Relaxed structures: Fdd2 Sr3P4(010) on P63mc CdSe(10-10)

3 cells of Sr3P4(010) on 4 of CdSe(10-10), with [10-3] along [2-42-3]; the film is strained by −1.1% and −1.2% in the plane and +0.8% along its normal. The learned potential PET-MAD placed the film on the substrate, for up to three pairs of terminations. DFT then relaxed up to 6 Å on each side of the interface, with the rest of the substrate held and the rest of the film rigid, and the same atoms of each slab alone.

The interface (48 Cd, 72 P, 48 Se and 54 Sr atoms), relaxed in r2SCAN+rVV10:
222
Lattice="8.6569 7.0487 0 -8.6569 7.0487 0 0 0 60.48" pbc="T T F"
Se -2.165 4.154 6.772
Se 2.163 4.154 6.772
Se -2.165 11.203 6.772
Se 2.163 11.203 6.772
Cd -6.49 6.536 7.609
Cd -2.161 6.535 7.609
Cd 2.167 6.535 7.609
Cd 6.496 6.535 7.609
Cd -4.328 3.524 8.12
Cd 0 3.524 8.12
Cd 4.329 3.524 8.12
Cd 0 10.572 8.12
Se 0.001 0.805 8.24
Se -4.327 7.853 8.24
Se 0.001 7.853 8.24
Se 4.329 7.853 8.24
Se -4.329 4.354 10.674
Se -0.001 4.354 10.674
Se 4.328 4.354 10.674
Se -0.001 11.402 10.674
Cd -4.328 7.003 10.759
Cd 0.001 7.003 10.759
Cd 4.329 7.003 10.759
Cd 0.001 14.052 10.759
Cd -2.164 3.523 11.951
Cd 2.164 3.523 11.951
Se -6.493 7.919 11.951
Se -2.164 7.919 11.951
Se 2.164 7.919 11.951
Se 6.493 7.919 11.951
Cd -2.164 10.571 11.951
Cd 2.164 10.571 11.951
Se -2.164 4.394 14.451
Se 2.164 4.394 14.451
Cd -6.493 7.047 14.451
Cd -2.164 7.047 14.451
Cd 2.164 7.047 14.451
Cd 6.493 7.047 14.451
Se -2.164 11.443 14.451
Se 2.164 11.443 14.451
Se 0 0.87 15.7
Cd 0 3.523 15.7
Se -4.329 7.919 15.7
Se 0 7.919 15.7
Se 4.329 7.919 15.7
Cd -4.329 10.571 15.7
Cd 0 10.571 15.7
Cd 4.329 10.571 15.7
Se -4.329 4.394 18.199
Se 0 4.394 18.199
Se 4.328 4.394 18.199
Cd -4.329 7.047 18.199
Cd 0 7.047 18.199
Cd 4.329 7.047 18.199
Se 0 11.443 18.199
Cd 0 14.096 18.199
Cd -2.164 3.523 19.449
Cd 2.164 3.523 19.449
Se -6.493 7.919 19.449
Se -2.164 7.919 19.449
Se 2.164 7.919 19.449
Se 6.493 7.919 19.449
Cd -2.164 10.571 19.449
Cd 2.164 10.571 19.449
Se -2.164 4.394 21.948
Se 2.164 4.394 21.948
Cd -6.493 7.047 21.948
Cd -2.164 7.047 21.948
Cd 2.164 7.047 21.948
Cd 6.493 7.047 21.948
Se -2.164 11.443 21.948
Se 2.164 11.443 21.948
Cd -0.011 3.524 23.117
Se 4.33 7.976 23.12
Cd -4.317 10.479 23.065
Se 0.011 0.867 23.156
Se -0.007 7.9 23.238
Cd -0.008 10.552 23.232
Cd -4.318 3.585 23.284
Se -4.333 7.838 23.254
Se 4.144 4.326 25.51
Se 0.057 4.453 25.559
Cd 4.33 7.037 25.571
Cd -0.04 13.904 25.551
Cd -4.338 6.958 25.75
Cd 0 7.177 25.803
Se -0.233 11.23 25.825
Se -4.168 4.268 25.872
Cd 2.055 2.891 26.1
Se 6.502 7.62 26.918
Cd 2.115 10.493 26.944
Cd -1.795 3.159 26.988
Se 2.274 7.828 26.989
Cd -2.625 10.342 27.026
Se -6.619 7.601 27.099
Se -2.204 7.732 27.202
Sr 2.15 5.483 28.944
Sr -3.633 5.536 28.995
Sr -0.654 12.669 28.963
P -0.842 4.175 29.137
P 5.182 4.365 29.208
P 2.189 11.368 29.296
P 3.735 3.129 30.407
Sr 0.829 2.04 30.526
P -4.919 7.926 30.465
P 0.799 7.906 30.501
Sr 3.7 9.04 30.494
Sr -2.037 9.064 30.461
P -2.098 3.124 30.64
P 6.607 7.916 30.578
P 0.801 10.171 30.551
P 2.243 6.718 31.741
P -3.511 6.793 31.799
P 8.069 6.776 31.834
Sr -0.617 5.555 31.939
Sr -6.352 5.569 31.986
Sr 5.208 5.55 31.959
Sr 0.896 9.031 33.427
Sr -4.873 9.052 33.418
Sr -1.988 1.995 33.475
P 0.85 3.257 33.526
P -2.046 10.294 33.531
P 3.729 10.296 33.532
P -0.564 4.364 34.852
P 5.207 4.364 34.852
Sr -3.447 5.496 34.872
Sr 2.324 5.496 34.872
P -6.323 6.638 34.892
P -0.552 6.638 34.892
P 5.219 6.638 34.892
P 2.321 11.413 34.852
Sr -0.562 12.544 34.872
P -4.923 7.735 36.222
P 0.849 7.735 36.222
P 6.62 7.735 36.222
Sr 0.894 1.935 36.311
Sr -1.991 8.984 36.311
Sr 3.78 8.984 36.311
Sr -6.321 5.457 37.811
Sr -0.55 5.457 37.811
Sr 5.221 5.457 37.811
P -3.489 4.211 37.905
P 2.282 4.211 37.905
P -0.603 11.259 37.905
P 0.887 3.103 39.233
P -1.999 10.152 39.233
P 3.772 10.152 39.233
P 0.875 0.829 39.268
Sr -2.014 1.973 39.253
P -2.01 7.878 39.268
P 3.761 7.878 39.268
Sr -4.9 9.021 39.253
Sr 0.872 9.021 39.253
P -6.373 6.777 40.587
P -0.602 6.777 40.587
P 5.169 6.777 40.587
Sr -3.436 5.53 40.687
Sr 2.335 5.529 40.687
Sr -0.55 12.578 40.687
Sr 0.896 2.007 42.188
Sr -1.99 9.056 42.188
Sr 3.781 9.056 42.188
P -2.039 3.257 42.287
P 3.732 3.257 42.287
P 0.847 10.306 42.287
P -3.45 4.364 43.602
P 2.321 4.364 43.602
Sr -6.333 5.496 43.623
Sr -0.562 5.496 43.623
Sr 5.21 5.496 43.623
P -3.438 6.638 43.643
P 2.334 6.638 43.643
P 8.105 6.638 43.643
P -0.564 11.413 43.602
P -7.808 7.735 44.972
P -2.037 7.735 44.972
P 3.734 7.735 44.972
Sr -1.991 1.935 45.061
Sr -4.877 8.984 45.061
Sr 0.894 8.984 45.061
Sr -3.435 5.457 46.561
Sr 2.336 5.457 46.561
Sr -0.55 12.505 46.561
P -0.603 4.211 46.656
P 5.168 4.211 46.656
P 2.282 11.259 46.656
Sr 0.872 1.973 48.003
P -1.999 3.103 47.983
P 3.772 3.103 47.983
P -4.896 7.878 48.018
P 0.875 7.878 48.018
P 6.646 7.878 48.018
Sr -2.014 9.021 48.003
Sr 3.757 9.021 48.003
P 0.887 10.152 47.983
P -3.479 6.773 49.327
P 2.292 6.773 49.327
P 8.063 6.773 49.327
Sr -6.314 5.505 49.453
Sr -0.542 5.505 49.453
Sr 5.229 5.505 49.453
Sr -2.026 2.025 50.935
Sr -4.912 9.074 50.935
Sr 0.859 9.074 50.935
P 0.835 3.226 51.063
P -2.05 10.275 51.063
P 3.721 10.275 51.063
Sr -3.454 5.593 52.193
Sr 2.318 5.593 52.193
Sr -0.568 12.642 52.193
P -6.302 6.592 52.396
P -0.531 6.592 52.396
P 5.241 6.592 52.396
P -0.533 4.329 52.49
P 5.238 4.329 52.49
P 2.352 11.377 52.49
Sr 0.78 1.791 53.728
P -4.976 7.76 53.727
P 0.795 7.76 53.727
P 6.566 7.76 53.727
Sr -2.106 8.84 53.728
Sr 3.666 8.84 53.728

The strained slab of Fdd2 Sr3P4(010) alone (72 P and 54 Sr atoms), relaxed in r2SCAN+rVV10:
126
Lattice="8.6569 7.0487 0 -8.6569 7.0487 0 0 0 38.4" pbc="T T F"
P -0.663 4.223 6.925
P 5.109 4.223 6.925
Sr -3.566 5.312 6.886
Sr 2.205 5.311 6.886
P 2.223 11.272 6.924
Sr -0.68 12.36 6.886
P -4.908 7.854 8.152
P 0.863 7.854 8.151
P 6.635 7.854 8.152
P -2.004 3.063 8.257
P -4.889 10.112 8.257
P 0.882 10.112 8.257
Sr 0.846 2.053 8.424
Sr -2.039 9.101 8.424
Sr 3.732 9.101 8.424
P -3.52 6.733 9.556
P 2.251 6.733 9.555
P 8.022 6.733 9.556
Sr -6.366 5.524 9.7
Sr -0.595 5.524 9.7
Sr 5.176 5.524 9.7
Sr -1.988 1.961 11.185
Sr -4.874 9.009 11.185
Sr 0.897 9.009 11.185
P 0.842 3.236 11.316
P -2.043 10.285 11.316
P 3.728 10.285 11.316
P -0.582 4.351 12.615
P 5.189 4.351 12.615
Sr -3.465 5.483 12.636
Sr 2.306 5.483 12.636
P 2.303 11.399 12.615
Sr -0.579 12.531 12.636
P -6.341 6.625 12.656
P -0.57 6.625 12.656
P 5.201 6.625 12.656
P -4.941 7.722 13.985
P 0.831 7.722 13.985
P 6.602 7.722 13.985
Sr 0.876 1.922 14.074
Sr -2.009 8.971 14.074
Sr 3.762 8.971 14.074
Sr -6.339 5.443 15.574
Sr -0.568 5.443 15.574
Sr 5.204 5.443 15.574
P -3.507 4.197 15.669
P 2.264 4.197 15.669
P -0.621 11.246 15.669
P 0.857 0.816 17.031
Sr -2.032 1.96 17.016
P 0.869 3.09 16.996
P -2.028 7.865 17.031
P 3.743 7.865 17.031
Sr -4.918 9.008 17.016
Sr 0.854 9.008 17.016
P -2.017 10.139 16.996
P 3.754 10.139 16.996
Sr -3.454 5.516 18.45
Sr 2.317 5.516 18.45
P -6.391 6.764 18.35
P -0.62 6.764 18.35
P 5.151 6.764 18.35
Sr -0.568 12.565 18.45
Sr 0.878 1.994 19.952
Sr -2.008 9.042 19.952
Sr 3.764 9.042 19.952
P -2.057 3.244 20.05
P 3.715 3.244 20.05
P 0.829 10.293 20.05
P -3.468 4.351 21.366
P 2.303 4.351 21.366
Sr -6.351 5.483 21.386
Sr -0.579 5.483 21.386
Sr 5.192 5.483 21.386
P -3.456 6.625 21.406
P 2.316 6.625 21.406
P 8.087 6.625 21.406
P -0.582 11.399 21.366
P -7.826 7.722 22.735
P -2.055 7.722 22.735
P 3.716 7.722 22.735
Sr -2.009 1.922 22.825
Sr -4.895 8.971 22.825
Sr 0.876 8.971 22.825
Sr -3.453 5.443 24.324
Sr 2.318 5.443 24.324
Sr -0.568 12.492 24.324
P -0.621 4.197 24.419
P 5.15 4.197 24.419
P 2.264 11.246 24.419
P -2.017 3.09 25.746
P 3.754 3.09 25.746
P 0.869 10.139 25.746
Sr 0.854 1.96 25.767
P -4.914 7.865 25.781
P 0.857 7.865 25.781
P 6.628 7.865 25.781
Sr -2.032 9.008 25.767
Sr 3.739 9.008 25.767
P -3.497 6.76 27.09
P 2.274 6.76 27.09
P 8.045 6.76 27.09
Sr -6.332 5.492 27.217
Sr -0.56 5.492 27.217
Sr 5.211 5.492 27.217
Sr -2.044 2.012 28.699
Sr -4.93 9.061 28.699
Sr 0.841 9.061 28.699
P 0.817 3.213 28.826
P -2.068 10.262 28.826
P 3.703 10.261 28.826
Sr -3.471 5.58 29.956
Sr 2.3 5.58 29.956
Sr -0.586 12.629 29.956
P -6.32 6.579 30.16
P -0.549 6.579 30.16
P 5.223 6.579 30.16
P -0.551 4.316 30.253
P 5.22 4.316 30.253
P 2.334 11.364 30.253
Sr 0.762 1.778 31.491
P -4.994 7.747 31.49
P 0.777 7.747 31.49
P 6.548 7.747 31.49
Sr -2.124 8.827 31.491
Sr 3.648 8.827 31.491
